Relaxed structures: Sn(100) on HfO2(210) (polar orthorhombic hafnia structure)

The metal film is strained to fit the substrate, and the learned potential PET-MAD placed it. DFT then relaxed the substrate's upper half and the film's two nearest planes, with the rest of the film rigid.

The substrate's slab alone (32 Hf and 64 O atoms), relaxed in r2SCAN+rVV10:
96
Lattice="0 10.0897 0 -11.3171 0 0 0 0 30.966" pbc="T T F"
O -1.118 0.884 5.508
O -6.917 1.157 5.5
O -1.118 5.929 5.508
O -6.917 6.202 5.5
Hf -5.376 0.134 6.146
Hf -5.376 5.179 6.146
O -3.789 1.349 6.277
Hf -11.105 2.067 6.302
O -3.789 6.394 6.277
Hf -11.105 7.112 6.302
O -9.489 0.938 6.467
O -3.675 3.916 6.505
O -9.489 5.983 6.467
O -3.675 8.96 6.505
O -9.479 3.449 6.583
O -9.479 8.494 6.583
Hf -7.842 2.287 6.874
O -6.132 3.438 6.861
Hf -7.842 7.332 6.874
O -6.132 8.482 6.861
Hf -2.191 0.112 7.008
Hf -2.191 5.156 7.008
O -0.951 3.43 7.223
O -0.951 8.475 7.223
Hf -4.301 2.605 7.928
Hf -4.301 7.65 7.928
O -5.636 0.897 7.959
O -0.269 0.979 8.012
O -5.636 5.942 7.959
O -0.269 6.024 8.012
Hf -9.731 4.888 8.193
Hf -9.731 9.933 8.193
O -8.145 1.214 8.583
O -8.145 6.259 8.583
O -2.804 1.268 8.686
O -2.804 6.312 8.686
O -8.065 3.75 8.79
O -8.065 8.795 8.79
O -2.764 3.77 8.994
O -2.764 8.815 8.994
Hf -1.077 2.526 9.221
Hf -1.077 7.571 9.221
O -10.512 3.243 9.257
O -10.512 8.287 9.257
Hf -6.578 0.004 9.523
O -5.469 3.215 9.529
Hf -6.578 5.049 9.523
O -5.469 8.26 9.529
O -9.978 0.719 10.227
O -9.978 5.764 10.227
Hf -8.824 2.461 10.269
Hf -8.824 7.506 10.269
Hf -2.938 0.076 10.544
O -4.855 0.732 10.54
Hf -2.938 5.121 10.544
O -4.855 5.777 10.54
O -1.276 1.29 10.828
O -1.276 6.334 10.828
O -7.314 1.208 11.026
O -7.314 6.253 11.026
O -1.254 3.833 11.115
O -1.254 8.877 11.115
O -7.239 3.716 11.227
O -7.239 8.761 11.227
Hf -5.631 2.382 11.606
Hf -5.631 7.427 11.606
O -9.746 3.425 11.828
O -3.779 3.546 11.771
O -9.746 8.47 11.828
O -3.779 8.591 11.771
Hf -11.071 0.096 11.896
Hf -11.071 5.141 11.896
O -3.114 0.966 12.557
O -3.114 6.011 12.557
Hf -1.872 2.673 12.795
Hf -1.872 7.718 12.795
O -9.25 0.923 12.906
Hf -7.524 4.81 12.918
O -9.25 5.967 12.906
Hf -7.524 9.855 12.918
O -5.9 0.946 13.217
O -5.9 5.99 13.217
O -0.392 1.417 13.306
O -5.874 3.48 13.33
O -0.392 6.462 13.306
O -5.874 8.525 13.33
O -0.257 3.894 13.53
Hf -4.266 4.628 13.467
O -0.257 8.939 13.53
Hf -4.266 9.673 13.467
Hf -9.996 2.667 13.642
Hf -9.996 7.711 13.642
O -2.933 3.461 14.286
O -8.461 3.691 14.293
O -2.933 8.506 14.286
O -8.461 8.736 14.293

The strained film alone (48 Sn atoms), relaxed in r2SCAN+rVV10:
48
Lattice="0 10.0897 0 -11.3171 0 0 0 0 30.966" pbc="T T F"
Sn -10.435 0.118 16.365
Sn -4.777 0.118 16.365
Sn -7.606 1.723 16.37
Sn -1.947 1.723 16.37
Sn -10.435 3.482 16.365
Sn -4.777 3.482 16.365
Sn -7.606 5.086 16.37
Sn -1.947 5.086 16.37
Sn -10.435 6.845 16.365
Sn -4.777 6.845 16.365
Sn -7.606 8.45 16.37
Sn -1.947 8.45 16.37
Sn -7.606 1.954 19.277
Sn -1.948 1.954 19.277
Sn -10.435 3.272 19.275
Sn -4.777 3.272 19.275
Sn -7.606 5.317 19.277
Sn -1.948 5.317 19.277
Sn -10.435 6.635 19.275
Sn -4.777 6.635 19.275
Sn -7.606 8.681 19.277
Sn -1.948 8.681 19.277
Sn -10.435 9.998 19.275
Sn -4.777 9.998 19.275
Sn -10.442 0.502 22.221
Sn -4.784 0.502 22.221
Sn -7.613 1.342 22.221
Sn -1.954 1.342 22.221
Sn -10.442 3.865 22.221
Sn -4.784 3.865 22.221
Sn -7.613 4.706 22.221
Sn -1.954 4.706 22.221
Sn -10.442 7.228 22.221
Sn -4.784 7.228 22.221
Sn -7.613 8.069 22.221
Sn -1.954 8.069 22.221
Sn -7.613 2.183 25.155
Sn -1.954 2.183 25.155
Sn -10.442 3.024 25.155
Sn -4.784 3.024 25.155
Sn -7.613 5.546 25.155
Sn -1.954 5.546 25.155
Sn -10.442 6.387 25.155
Sn -4.784 6.387 25.155
Sn -7.613 8.91 25.155
Sn -1.954 8.91 25.155
Sn -10.442 9.751 25.155
Sn -4.784 9.751 25.155
